Relaxed structures from a DFT study of these cases:
- tricarbonyl(trimethylenemethane)ruthenium adsorbed on a full inhibitor layer of (3-aminopropyl)triethoxysilane (bound by APTES + H* → SiC7H18NO2* + C2H6O; 1.4 per nm²) on amorphous SiO2 with 4.1 OH per nm²
- the reaction [C7H18NO2Si]* + Ru(tmm)(CO)3 → [C7H18NO2Si]Ru(tmm)(CO)2* + CO (Ru(tmm)(CO)3 = tricarbonyl(trimethylenemethane)ruthenium) at a full inhibitor layer of (3-aminopropyl)triethoxysilane (bound by APTES + H* → SiC7H18NO2* + C2H6O; 1.4 per nm²) on amorphous SiO2 with 4.1 OH per nm²
- the reaction O-H* + Ru(tmm)(CO)3 → O-Ru(CO)3(tmm·H)* (Ru(tmm)(CO)3 = tricarbonyl(trimethylenemethane)ruthenium) at a full inhibitor layer of (3-aminopropyl)triethoxysilane (bound by APTES + H* → SiC7H18NO2* + C2H6O; 1.4 per nm²) on amorphous SiO2 with 4.1 OH per nm²
- the reaction Ru(tmm)(CO)3 → Ru(tmm)(CO)2* + CO (Ru(tmm)(CO)3 = tricarbonyl(trimethylenemethane)ruthenium) at a full inhibitor layer of (3-aminopropyl)triethoxysilane (bound by APTES + H* → SiC7H18NO2* + C2H6O; 1.4 per nm²) on amorphous SiO2 with 4.1 OH per nm²
- tricarbonyl(trimethylenemethane)ruthenium adsorbed on a full inhibitor layer of (3-aminopropyl)triethoxysilane (bound by APTES + H* → SiC7H18NO2* + C2H6O; 1.4 per nm²), less one molecule per cell, on amorphous SiO2 with 4.1 OH per nm²
- the reaction O-H* + Ru(tmm)(CO)3 → O-Ru(CO)3(tmm·H)* (Ru(tmm)(CO)3 = tricarbonyl(trimethylenemethane)ruthenium) at a full inhibitor layer of (3-aminopropyl)triethoxysilane (bound by APTES + H* → SiC7H18NO2* + C2H6O; 1.4 per nm²), less one molecule per cell, on amorphous SiO2 with 4.1 OH per nm²
- the reaction Ru(tmm)(CO)3 → Ru(tmm)(CO)2* + CO (Ru(tmm)(CO)3 = tricarbonyl(trimethylenemethane)ruthenium) at a full inhibitor layer of (3-aminopropyl)triethoxysilane (bound by APTES + H* → SiC7H18NO2* + C2H6O; 1.4 per nm²), less one molecule per cell, on amorphous SiO2 with 4.1 OH per nm²
- the reaction [C7H18NO2Si]* + Ru(tmm)(CO)3 → [C7H18NO2Si]Ru(tmm)(CO)2* + CO (Ru(tmm)(CO)3 = tricarbonyl(trimethylenemethane)ruthenium) at a full inhibitor layer of (3-aminopropyl)triethoxysilane (bound by APTES + H* → SiC7H18NO2* + C2H6O; 1.4 per nm²), less one molecule per cell, on amorphous SiO2 with 4.1 OH per nm²

They can include metastable forms and reference structures, such as a clean host or a free molecule. Learned potentials proposed many of the starting structures, and made any amorphous part.

A slab (C14H35NO65RuSi30), relaxed in r2SCAN+rVV10 with the first 34 atoms held:
146
Lattice="12.0481 0 0 -0.1842 12.0409 0 0 0 27.5" pbc="T T F"
H 6.495 8.504 6
H 1.397 2.37 6.221
H 5.891 4.253 6.189
H 11.44 11.547 6.235
O 0.269 11.591 6.618
O 0.771 2.226 6.933
O 8.161 3.645 7.092
H 10.633 4.226 7.212
Si 6.606 3.958 7.436
Si 6.571 8.685 7.449
Si 0.771 0.764 7.654
O 7.192 10.182 7.743
H 2.94 4.14 7.884
Si 9.444 3.98 8.027
O 5.941 2.668 8.148
O 7.549 7.546 8.092
O 5.076 8.57 8.086
O 2.237 0.405 8.21
O 6.488 5.182 8.481
O 9.145 0.083 8.704
O 11.695 0.874 8.784
O 9.067 5.368 8.81
O 3.884 10.753 8.875
O 9.703 2.679 8.951
Si 7.654 6.183 8.968
Si 7.948 10.878 9
Si 3.326 0.06 9.347
Si 10.2 1.178 9.301
Si 4.285 9.267 9.312
O 8.806 9.659 9.647
O 2.968 8.441 9.835
O 6.863 11.426 10.101
O 5.329 9.28 10.562
O 2.308 11.819 10.685
Si 3.015 4.293 9.326
O 3.018 5.889 9.455
O 4.471 1.163 9.66
Si 5.364 2.515 9.667
O 4.379 3.743 9.991
O 1.799 3.591 10.14
O 7.298 6.452 10.514
Si 2.848 7.019 10.563
O 6.527 2.627 10.802
O 10.322 1.086 10.905
O 1.389 6.796 11.238
Si 9.171 9.479 11.227
O 11.708 3.255 11.513
O 10.637 10.033 11.541
Si 1.27 3.306 11.645
O 4.124 7.023 11.578
O 8.991 7.965 11.732
Si 7.075 11.498 11.706
O 9.028 3.169 11.801
Si 10.437 2.347 11.929
Si 4.971 8.387 11.911
Si 7.587 2.441 12.02
Si 7.66 7.061 11.956
Si 1.988 0.286 12.131
O 7.93 0.864 12.061
O 8.127 10.347 12.114
O 1.949 1.927 12.218
O 0.297 11.83 12.331
O 6.401 7.944 12.516
O 1.631 4.584 12.618
Si 1.11 6.135 12.695
O 5.813 11.333 12.703
O 3.981 9.248 12.849
Si 11.398 10.636 12.833
O 7.985 5.91 13.025
O 11.64 6.203 13.264
O 2.704 11.593 13.271
O 10.75 1.845 13.42
O 0.244 9.388 13.353
O 7.056 2.785 13.513
O 1.904 7.159 13.691
Si 3.351 10.255 13.946
O 10.394 11.287 13.94
H 7.832 10.166 14.197
Si 1.128 8.453 14.339
H 4.469 5.244 14.359
Si 5.919 11.299 14.357
H 2.432 3.445 14.542
Si 10.314 0.769 14.559
Si 8.357 5.954 14.607
O 8.726 1.028 14.796
Si 11.188 6.538 14.824
O 9.624 6.966 14.818
O 7.13 10.346 14.834
O 6.174 0.758 14.924
Si 7.34 1.874 14.857
O 2.293 9.433 14.874
O 4.527 10.719 14.934
O 8.837 4.484 15.115
H 5.044 3.925 15.354
C 4.573 4.914 15.399
O 7.059 6.465 15.4
O 0.06 7.79 15.371
H 9.762 4.502 15.452
C 2.479 3.509 15.628
O 11.331 5.232 15.742
H 0.103 4.574 15.827
H 2.572 5.659 15.755
H 0.723 11.295 15.754
O 11.153 1.017 15.884
H 0.611 2.601 15.868
H 3.071 2.65 15.976
C 3.179 4.796 16.042
N 1.096 3.459 16.144
O 7.179 2.705 16.229
H 7.668 3.543 16.239
H 1.774 0.704 16.291
Si 5.766 6.019 16.294
C 1.257 11.751 16.582
O 4.941 7.341 16.748
H 6.432 8.783 16.78
H 2.143 11.142 16.789
H 3.241 4.826 17.136
H 1.11 3.46 17.159
H 4.801 9.324 17.156
H 11.339 10.048 17.243
C 5.519 8.52 17.323
C 8.858 0.068 17.504
O 7.625 11.668 17.486
O 6.465 5.235 17.559
C 0.442 11.762 17.829
Ru 10.618 0.748 17.892
C 10.157 2.615 17.936
H 5.167 3.673 17.951
O 9.898 3.722 17.998
C 11.488 10.784 18.026
H 1.417 1.612 18.431
C 5.732 4.445 18.489
C 0.727 0.821 18.702
C 5.793 8.341 18.802
H 7.342 3.098 18.915
H 5.019 5.082 19.029
H 6.532 7.556 18.971
H 11.241 10.447 19.026
H 6.175 9.273 19.224
H 4.877 8.074 19.332
C 6.692 3.788 19.453
C 10.181 0.562 19.692
H 0.57 0.704 19.767
H 7.309 4.539 19.951
H 6.143 3.227 20.212
O 9.9 0.448 20.796

A slab (C14H35NO65RuSi30), relaxed in r2SCAN+rVV10 with the first 34 atoms held:
146
Lattice="12.0481 0 0 -0.1842 12.0409 0 0 0 27.5" pbc="T T F"
H 6.495 8.504 6
H 1.397 2.37 6.221
H 5.891 4.253 6.189
H 11.44 11.547 6.235
O 0.269 11.591 6.618
O 0.771 2.226 6.933
O 8.161 3.645 7.092
H 10.633 4.226 7.212
Si 6.606 3.958 7.436
Si 6.571 8.685 7.449
Si 0.771 0.764 7.654
O 7.192 10.182 7.743
H 2.94 4.14 7.884
Si 9.444 3.98 8.027
O 5.941 2.668 8.148
O 7.549 7.546 8.092
O 5.076 8.57 8.086
O 2.237 0.405 8.21
O 6.488 5.182 8.481
O 9.145 0.083 8.704
O 11.695 0.874 8.784
O 9.067 5.368 8.81
O 3.884 10.753 8.875
O 9.703 2.679 8.951
Si 7.654 6.183 8.968
Si 7.948 10.878 9
Si 3.326 0.06 9.347
Si 10.2 1.178 9.301
Si 4.285 9.267 9.312
O 8.806 9.659 9.647
O 2.968 8.441 9.835
O 6.863 11.426 10.101
O 5.329 9.28 10.562
O 2.308 11.819 10.685
Si 3.019 4.293 9.329
O 3.026 5.888 9.457
O 4.472 1.161 9.659
Si 5.368 2.511 9.667
O 4.384 3.74 9.993
O 1.804 3.591 10.147
O 7.297 6.455 10.513
Si 2.856 7.019 10.566
O 6.538 2.609 10.796
O 10.334 1.094 10.906
O 1.403 6.79 11.25
Si 9.178 9.468 11.218
O 11.72 3.268 11.539
O 10.653 10.019 11.501
O 4.136 7.026 11.578
Si 1.287 3.313 11.658
O 8.998 7.957 11.729
Si 7.086 11.493 11.708
O 9.032 3.165 11.809
Si 10.446 2.357 11.926
Si 4.975 8.391 11.916
Si 7.589 2.436 12.024
Si 7.663 7.056 11.958
Si 1.997 0.285 12.134
O 7.944 0.857 12.079
O 8.14 10.339 12.107
O 1.947 1.923 12.221
O 0.309 11.813 12.353
O 6.412 7.955 12.518
O 1.67 4.584 12.626
Si 1.142 6.135 12.714
O 5.828 11.318 12.707
Si 11.402 10.606 12.802
O 3.983 9.246 12.859
O 7.99 5.906 13.022
O 11.68 6.183 13.292
O 2.728 11.605 13.266
O 10.757 1.822 13.415
O 0.22 9.362 13.356
O 7.04 2.795 13.503
O 1.933 7.18 13.694
O 10.344 11.256 13.876
Si 3.362 10.266 13.952
H 7.724 9.986 14.177
Si 1.133 8.456 14.35
Si 5.936 11.312 14.363
Si 10.239 0.717 14.471
H 4.368 5.614 14.462
Si 8.39 5.94 14.602
H 2.365 3.658 14.749
O 8.743 1.136 14.848
O 9.659 6.948 14.803
O 6.196 0.766 14.923
Si 7.314 1.932 14.88
Si 11.22 6.515 14.854
O 2.271 9.48 14.873
O 7.19 10.419 14.852
O 4.546 10.721 14.931
O 8.855 4.453 15.067
H 4.977 4.19 15.275
O 7.119 6.489 15.406
O 0.089 7.778 15.389
H 9.739 4.465 15.494
C 4.537 5.179 15.453
C 2.508 3.717 15.829
O 11.348 5.22 15.776
O 11.135 0.813 15.852
H 11.848 0.156 15.96
H 0.138 4.631 16.041
H 2.543 5.868 15.95
H 3.153 2.878 16.12
O 7.044 2.763 16.224
C 3.195 5.024 16.192
H 0.747 2.722 16.269
H 7.533 3.585 16.361
Si 5.837 6.142 16.357
N 1.181 3.621 16.469
O 5.17 7.521 16.895
H 6.635 8.98 16.924
C 0.939 11.089 16.96
H 8.13 11.531 16.978
H 3.327 5.054 17.279
H 4.42 10.015 17.408
H 1.282 3.659 17.479
O 6.508 5.265 17.57
C 5.931 8.507 17.615
H 10.131 10.23 17.64
O 1.536 10.544 17.741
C 8.431 0.08 17.882
C 9.966 2.836 17.977
H 5.142 3.783 18.034
O 9.633 3.937 18.034
H 7.622 0.758 18.122
Ru 10.487 1.028 18.06
C 4.989 9.53 18.201
H 6.508 8.012 18.405
C 5.737 4.553 18.54
C 10.219 10.862 18.519
H 5.557 10.292 18.738
C 0.134 1.419 18.754
H 4.29 9.062 18.896
C 9.084 11.631 18.92
H 5.049 5.247 19.04
H 7.292 3.168 19.051
O 1.125 1.669 19.296
H 10.917 10.529 19.277
C 6.659 3.905 19.544
C 9.566 0.566 19.942
H 7.301 4.65 20.015
H 8.784 1.256 20.238
H 6.074 3.403 20.317
H 10.265 0.296 20.726

A slab (C13H35NO64RuSi30), relaxed in r2SCAN+rVV10 with the first 34 atoms held:
144
Lattice="12.0481 0 0 -0.1842 12.0409 0 0 0 27.5" pbc="T T F"
H 6.495 8.504 6
H 1.397 2.37 6.221
H 5.891 4.253 6.189
H 11.44 11.547 6.235
O 0.269 11.591 6.618
O 0.771 2.226 6.933
O 8.161 3.645 7.092
H 10.633 4.226 7.212
Si 6.606 3.958 7.436
Si 6.571 8.685 7.449
Si 0.771 0.764 7.654
O 7.192 10.182 7.743
H 2.94 4.14 7.884
Si 9.444 3.98 8.027
O 5.941 2.668 8.148
O 7.549 7.546 8.092
O 5.076 8.57 8.086
O 2.237 0.405 8.21
O 6.488 5.182 8.481
O 9.145 0.083 8.704
O 11.695 0.874 8.784
O 9.067 5.368 8.81
O 3.884 10.753 8.875
O 9.703 2.679 8.951
Si 7.654 6.183 8.968
Si 7.948 10.878 9
Si 3.326 0.06 9.347
Si 10.2 1.178 9.301
Si 4.285 9.267 9.312
O 8.806 9.659 9.647
O 2.968 8.441 9.835
O 6.863 11.426 10.101
O 5.329 9.28 10.562
O 2.308 11.819 10.685
Si 3.021 4.294 9.33
O 3.028 5.889 9.459
O 4.471 1.162 9.659
Si 5.369 2.51 9.669
O 4.386 3.741 9.993
O 1.807 3.593 10.15
O 7.294 6.456 10.513
Si 2.858 7.02 10.569
O 6.536 2.605 10.803
O 10.335 1.095 10.905
Si 9.18 9.463 11.215
O 1.407 6.793 11.256
O 11.72 3.274 11.537
O 10.659 10.01 11.487
O 4.138 7.028 11.58
Si 1.287 3.317 11.66
O 8.998 7.954 11.728
Si 7.09 11.49 11.708
O 9.031 3.165 11.806
Si 10.447 2.362 11.92
Si 4.974 8.395 11.919
Si 7.59 2.433 12.029
Si 7.661 7.056 11.958
Si 1.999 0.286 12.134
O 7.948 0.854 12.083
O 8.146 10.338 12.105
O 1.944 1.924 12.222
O 0.312 11.809 12.351
O 6.412 7.96 12.519
O 1.67 4.586 12.631
Si 1.145 6.139 12.721
O 5.832 11.312 12.708
Si 11.407 10.596 12.788
O 3.978 9.248 12.862
O 7.985 5.903 13.021
O 11.68 6.186 13.292
O 2.731 11.61 13.268
O 10.757 1.821 13.407
O 0.222 9.357 13.351
O 7.053 2.789 13.513
O 1.934 7.184 13.703
O 10.342 11.246 13.857
Si 3.359 10.269 13.958
H 7.688 9.923 14.184
Si 1.133 8.46 14.358
Si 5.942 11.305 14.363
Si 10.243 0.706 14.45
H 4.377 5.556 14.461
Si 8.384 5.945 14.602
H 2.339 3.651 14.783
O 9.653 6.954 14.795
O 6.213 0.757 14.927
O 8.762 1.134 14.864
Si 7.328 1.926 14.891
Si 11.215 6.52 14.853
O 2.26 9.495 14.88
O 7.202 10.419 14.85
O 4.551 10.719 14.931
O 8.847 4.462 15.08
H 4.979 4.151 15.315
O 7.11 6.502 15.397
O 0.082 7.782 15.389
H 9.732 4.477 15.506
C 4.543 5.147 15.464
O 11.183 0.778 15.814
O 11.339 5.225 15.775
H 11.834 0.073 15.879
C 2.491 3.72 15.862
H 2.561 5.873 15.957
H 0.131 4.643 16.061
O 7.059 2.749 16.238
H 3.123 2.875 16.16
C 3.2 5.021 16.206
H 0.73 2.749 16.346
H 7.538 3.577 16.377
Si 5.837 6.134 16.353
N 1.167 3.653 16.512
O 5.14 7.499 16.886
H 6.528 9.03 16.895
H 8.195 11.492 16.98
H 3.337 5.061 17.292
H 4.263 9.934 17.443
H 1.276 3.722 17.52
H 10.229 10.185 17.536
O 6.529 5.27 17.563
C 5.866 8.516 17.598
C 8.521 0.01 17.899
Ru 10.573 0.963 18.045
C 10.048 2.773 18.006
H 5.164 3.794 18.054
O 9.711 3.873 18.069
H 7.714 0.672 18.189
C 4.885 9.482 18.216
H 6.488 8.046 18.369
C 10.339 10.79 18.432
C 5.769 4.563 18.548
C 0.253 1.315 18.683
H 5.424 10.276 18.737
H 4.239 8.972 18.932
C 9.209 11.532 18.893
H 7.327 3.174 19.042
H 5.092 5.262 19.055
O 1.269 1.534 19.187
H 11.065 10.439 19.154
C 6.705 3.917 19.54
C 9.714 0.439 19.938
H 7.357 4.662 19.998
H 8.934 1.11 20.277
H 6.131 3.421 20.325
H 10.437 0.151 20.692

A slab (C7H29NO62Si30), relaxed in r2SCAN+rVV10 with the first 34 atoms held:
129
Lattice="12.0481 0 0 -0.1842 12.0409 0 0 0 27.5" pbc="T T F"
H 6.495 8.504 6
H 1.397 2.37 6.221
H 5.891 4.253 6.189
H 11.44 11.547 6.235
O 0.269 11.591 6.618
O 0.771 2.226 6.933
O 8.161 3.645 7.092
H 10.633 4.226 7.212
Si 6.606 3.958 7.436
Si 6.571 8.685 7.449
Si 0.771 0.764 7.654
O 7.192 10.182 7.743
H 2.94 4.14 7.884
Si 9.444 3.98 8.027
O 5.941 2.668 8.148
O 7.549 7.546 8.092
O 5.076 8.57 8.086
O 2.237 0.405 8.21
O 6.488 5.182 8.481
O 9.145 0.083 8.704
O 11.695 0.874 8.784
O 9.067 5.368 8.81
O 3.884 10.753 8.875
O 9.703 2.679 8.951
Si 7.654 6.183 8.968
Si 7.948 10.878 9
Si 3.326 0.06 9.347
Si 10.2 1.178 9.301
Si 4.285 9.267 9.312
O 8.806 9.659 9.647
O 2.968 8.441 9.835
O 6.863 11.426 10.101
O 5.329 9.28 10.562
O 2.308 11.819 10.685
Si 3.02 4.298 9.33
O 3 5.891 9.486
O 4.473 1.166 9.664
Si 5.371 2.516 9.676
O 4.389 3.75 9.989
O 1.809 3.583 10.138
O 7.281 6.474 10.504
Si 2.837 7.03 10.588
O 6.524 2.631 10.839
O 10.324 1.069 10.898
Si 9.184 9.473 11.22
O 1.388 6.821 11.29
O 11.712 3.255 11.492
O 10.669 9.992 11.497
Si 1.276 3.31 11.642
O 4.116 7.042 11.599
O 8.991 7.96 11.729
Si 7.091 11.484 11.71
O 9.051 3.161 11.844
Si 10.467 2.322 11.91
Si 7.644 7.085 11.945
Si 4.962 8.407 11.924
O 7.959 0.852 12.04
Si 7.597 2.414 12.046
Si 1.987 0.289 12.129
O 8.154 10.348 12.106
O 1.94 1.927 12.211
O 0.301 11.813 12.308
O 6.393 7.959 12.526
O 1.625 4.586 12.616
Si 1.108 6.136 12.74
O 5.842 11.35 12.728
Si 11.437 10.582 12.789
O 3.982 9.269 12.874
O 7.956 5.908 12.984
O 11.631 6.187 13.308
O 0.298 9.344 13.292
O 2.705 11.613 13.272
O 10.773 1.82 13.395
O 7.173 2.741 13.58
H 9.283 3.849 13.714
O 1.904 7.138 13.759
O 10.414 11.21 13.887
Si 3.342 10.284 13.967
H 4.277 5.001 14.426
Si 1.132 8.459 14.365
Si 5.936 11.32 14.386
Si 10.411 0.688 14.511
H 2.16 3.354 14.548
Si 8.472 5.72 14.504
O 9.309 4.318 14.559
H 7.987 10.433 14.578
O 8.829 0.891 14.794
Si 7.496 1.811 14.929
H 5.079 3.538 14.947
Si 11.192 6.537 14.87
O 9.593 6.846 14.896
O 2.278 9.468 14.897
O 7.087 10.311 14.896
O 4.527 10.763 14.937
O 6.25 0.774 14.959
C 4.593 4.447 15.319
H 3.038 2.083 15.381
O 0.018 7.828 15.371
C 2.476 3.01 15.531
O 7.217 5.787 15.492
H 5.436 8.415 15.634
H 10.956 4.555 15.682
O 11.35 0.867 15.782
O 11.566 5.291 15.849
H 0.034 1.556 15.861
C 3.371 4.068 16.179
O 7.641 2.627 16.281
N 1.262 2.696 16.31
Si 5.831 5.429 16.289
H 2.773 4.965 16.377
H 0.775 3.571 16.494
C 5.69 8.129 16.657
H 6.781 8.155 16.738
H 7.001 3.194 16.76
O 5.219 6.795 16.897
H 1.534 2.335 17.221
H 3.705 3.695 17.154
O 6.204 4.431 17.548
H 3.968 9.072 17.534
H 5.427 10.073 17.511
C 5.052 9.06 17.656
H 8.305 6.195 17.992
H 8.826 4.51 18.159
C 8.233 5.303 18.617
H 5.287 8.743 18.674
C 6.794 4.866 18.787
H 6.18 5.677 19.188
H 6.724 4.013 19.465
H 8.664 5.54 19.591

A slab (C14H35NO65RuSi30), relaxed in r2SCAN+rVV10 with the first 34 atoms held:
146
Lattice="12.0481 0 0 -0.1842 12.0409 0 0 0 27.5" pbc="T T F"
H 6.495 8.504 6
H 1.397 2.37 6.221
H 5.891 4.253 6.189
H 11.44 11.547 6.235
O 0.269 11.591 6.618
O 0.771 2.226 6.933
O 8.161 3.645 7.092
H 10.633 4.226 7.212
Si 6.606 3.958 7.436
Si 6.571 8.685 7.449
Si 0.771 0.764 7.654
O 7.192 10.182 7.743
H 2.94 4.14 7.884
Si 9.444 3.98 8.027
O 5.941 2.668 8.148
O 7.549 7.546 8.092
O 5.076 8.57 8.086
O 2.237 0.405 8.21
O 6.488 5.182 8.481
O 9.145 0.083 8.704
O 11.695 0.874 8.784
O 9.067 5.368 8.81
O 3.884 10.753 8.875
O 9.703 2.679 8.951
Si 7.654 6.183 8.968
Si 7.948 10.878 9
Si 3.326 0.06 9.347
Si 10.2 1.178 9.301
Si 4.285 9.267 9.312
O 8.806 9.659 9.647
O 2.968 8.441 9.835
O 6.863 11.426 10.101
O 5.329 9.28 10.562
O 2.308 11.819 10.685
Si 3.001 4.289 9.331
O 2.973 5.882 9.481
O 4.472 1.166 9.662
Si 5.364 2.52 9.678
O 4.377 3.751 9.986
O 1.794 3.557 10.136
O 7.289 6.467 10.51
Si 2.839 7.026 10.582
O 10.317 1.072 10.902
O 6.497 2.633 10.863
Si 9.208 9.478 11.211
O 1.395 6.827 11.295
O 11.712 3.238 11.546
O 10.699 9.988 11.479
O 4.134 7.024 11.574
Si 1.279 3.296 11.651
O 9 7.97 11.718
Si 7.091 11.469 11.706
O 9.027 3.159 11.791
Si 10.435 2.33 11.923
Si 7.649 7.099 11.942
Si 4.958 8.4 11.915
Si 2.01 0.279 12.143
O 7.91 0.849 12.079
Si 7.593 2.423 12.051
O 8.195 10.369 12.103
O 1.949 1.916 12.226
O 0.329 11.791 12.356
O 6.399 7.981 12.514
O 1.656 4.582 12.598
Si 1.142 6.13 12.743
O 5.842 11.25 12.703
O 3.943 9.241 12.845
Si 11.45 10.556 12.793
O 7.974 5.963 13.02
O 11.679 6.168 13.335
O 0.277 9.303 13.314
O 2.751 11.613 13.276
O 10.686 1.789 13.41
O 7.231 2.761 13.616
O 1.946 7.135 13.751
O 10.393 11.175 13.872
Si 3.354 10.258 13.961
H 8.652 3.835 14.304
H 7.945 10.242 14.335
Si 1.161 8.44 14.372
Si 5.943 11.237 14.358
Si 10.316 0.638 14.485
H 2.396 3.643 14.542
H 4.305 5.567 14.499
Si 8.433 5.982 14.577
O 8.757 0.835 14.837
O 9.677 6.993 14.848
O 6.183 0.719 14.868
Si 7.415 1.752 14.945
H 5.19 4.099 14.859
O 9.058 4.507 14.869
Si 11.234 6.545 14.888
O 2.275 9.478 14.893
O 7.144 10.288 14.868
O 4.56 10.659 14.936
C 4.671 4.948 15.325
H 3.389 2.45 15.379
O 0.098 7.797 15.414
C 2.74 3.318 15.526
O 7.189 6.416 15.484
O 11.308 0.932 15.723
H 1.022 2.217 15.846
H 10.821 4.614 15.796
O 11.51 5.291 15.877
C 3.51 4.439 16.195
O 7.474 2.539 16.311
Si 5.909 5.859 16.346
N 1.589 2.895 16.35
H 2.83 5.27 16.417
H 2.498 11.977 16.373
H 0.988 3.704 16.49
H 11.17 0.472 16.557
H 7.026 3.353 16.645
H 6.362 8.774 16.697
H 4.509 1.448 17.015
C 9.761 10.241 17.003
O 5.234 7.093 17.131
H 3.878 4.073 17.157
O 9.305 9.267 17.331
H 4.04 9.456 17.345
O 6.476 4.705 17.38
C 2.18 11.936 17.41
C 5.853 8.322 17.552
H 1.475 11.15 17.657
H 9.11 4.506 17.874
H 8.717 6.239 17.878
C 4.144 1.408 18.036
C 4.791 9.238 18.104
Ru 1.951 1.905 18.299
H 6.608 8.097 18.315
C 3.289 0.331 18.413
C 8.605 5.301 18.426
H 5.236 10.184 18.417
C 0.139 1.625 18.643
C 7.148 4.951 18.632
H 4.795 1.842 18.786
O 11.084 1.341 18.86
H 4.297 8.786 18.965
H 7.047 4.033 19.212
H 6.61 5.744 19.16
C 2.162 3.464 19.336
H 9.101 5.412 19.391
C 2.731 0.439 19.732
O 2.33 4.373 20.025
H 1.821 11.742 20.051
H 3.347 0.858 20.52

A slab (C13H35NO64RuSi30), relaxed in r2SCAN+rVV10 with the first 34 atoms held:
144
Lattice="12.0481 0 0 -0.1842 12.0409 0 0 0 27.5" pbc="T T F"
H 6.495 8.504 6
H 1.397 2.37 6.221
H 5.891 4.253 6.189
H 11.44 11.547 6.235
O 0.269 11.591 6.618
O 0.771 2.226 6.933
O 8.161 3.645 7.092
H 10.633 4.226 7.212
Si 6.606 3.958 7.436
Si 6.571 8.685 7.449
Si 0.771 0.764 7.654
O 7.192 10.182 7.743
H 2.94 4.14 7.884
Si 9.444 3.98 8.027
O 5.941 2.668 8.148
O 7.549 7.546 8.092
O 5.076 8.57 8.086
O 2.237 0.405 8.21
O 6.488 5.182 8.481
O 9.145 0.083 8.704
O 11.695 0.874 8.784
O 9.067 5.368 8.81
O 3.884 10.753 8.875
O 9.703 2.679 8.951
Si 7.654 6.183 8.968
Si 7.948 10.878 9
Si 3.326 0.06 9.347
Si 10.2 1.178 9.301
Si 4.285 9.267 9.312
O 8.806 9.659 9.647
O 2.968 8.441 9.835
O 6.863 11.426 10.101
O 5.329 9.28 10.562
O 2.308 11.819 10.685
Si 3.001 4.288 9.33
O 2.977 5.881 9.476
O 4.473 1.165 9.662
Si 5.364 2.519 9.677
O 4.376 3.749 9.987
O 1.793 3.557 10.135
O 7.291 6.465 10.511
Si 2.841 7.024 10.579
O 10.317 1.071 10.902
O 6.499 2.634 10.859
Si 9.208 9.479 11.212
O 1.395 6.821 11.287
O 10.698 9.99 11.486
O 11.714 3.234 11.552
O 4.135 7.022 11.571
Si 1.281 3.294 11.652
O 9 7.97 11.716
Si 7.09 11.468 11.707
O 9.028 3.157 11.795
Si 10.435 2.326 11.926
Si 7.651 7.1 11.942
Si 4.958 8.398 11.914
Si 7.592 2.423 12.049
Si 2.01 0.276 12.144
O 7.906 0.85 12.082
O 8.195 10.371 12.102
O 1.95 1.914 12.227
O 0.33 11.787 12.362
O 6.398 7.979 12.513
O 1.662 4.58 12.597
Si 1.147 6.128 12.738
O 5.841 11.248 12.703
O 3.942 9.238 12.843
Si 11.446 10.557 12.802
O 7.977 5.966 13.024
O 11.685 6.162 13.332
O 0.266 9.302 13.328
O 2.753 11.611 13.276
O 10.684 1.784 13.414
O 7.222 2.768 13.611
O 1.952 7.139 13.74
O 10.391 11.185 13.879
Si 3.354 10.255 13.96
H 8.644 3.839 14.294
Si 1.163 8.436 14.374
H 7.976 10.296 14.422
Si 5.94 11.239 14.359
Si 10.3 0.641 14.495
H 2.455 3.63 14.51
H 4.323 5.613 14.497
Si 8.441 5.985 14.579
O 8.74 0.843 14.842
H 5.21 4.143 14.839
O 9.691 6.984 14.85
O 6.167 0.727 14.859
Si 7.397 1.761 14.94
O 9.051 4.502 14.869
Si 11.247 6.532 14.887
O 2.276 9.476 14.893
O 7.132 10.292 14.884
O 4.559 10.655 14.936
C 4.688 4.984 15.316
H 3.452 2.462 15.377
O 0.116 7.774 15.419
C 2.787 3.321 15.503
O 7.207 6.432 15.492
O 11.265 0.888 15.76
H 1.09 2.188 15.811
H 10.816 4.599 15.779
O 11.516 5.265 15.865
C 3.526 4.46 16.175
O 7.454 2.544 16.309
N 1.629 2.889 16.312
H 1.008 3.687 16.423
H 2.828 5.28 16.384
Si 5.922 5.881 16.35
H 2.592 12.011 16.414
H 7.015 3.364 16.642
H 10.945 0.851 16.67
H 6.387 8.79 16.713
H 4.565 1.522 17.064
H 3.888 4.106 17.144
O 5.254 7.111 17.145
H 4.059 9.474 17.342
O 6.479 4.716 17.379
C 2.257 11.98 17.446
C 5.872 8.342 17.566
H 1.549 11.197 17.69
H 9.108 4.474 17.873
H 8.744 6.212 17.879
C 4.183 1.491 18.079
C 4.807 9.261 18.106
Ru 1.975 1.953 18.293
H 6.62 8.119 18.336
C 8.616 5.275 18.427
H 5.252 10.21 18.413
C 3.34 0.404 18.457
C 0.162 1.654 18.551
C 7.153 4.95 18.632
O 11.088 1.363 18.658
H 4.813 1.948 18.834
H 4.31 8.816 18.969
H 7.036 4.032 19.211
H 6.628 5.751 19.16
C 2.133 3.535 19.311
H 9.114 5.378 19.392
C 2.756 0.526 19.765
O 2.276 4.459 19.985
H 1.85 11.824 20.081
H 3.35 0.967 20.556
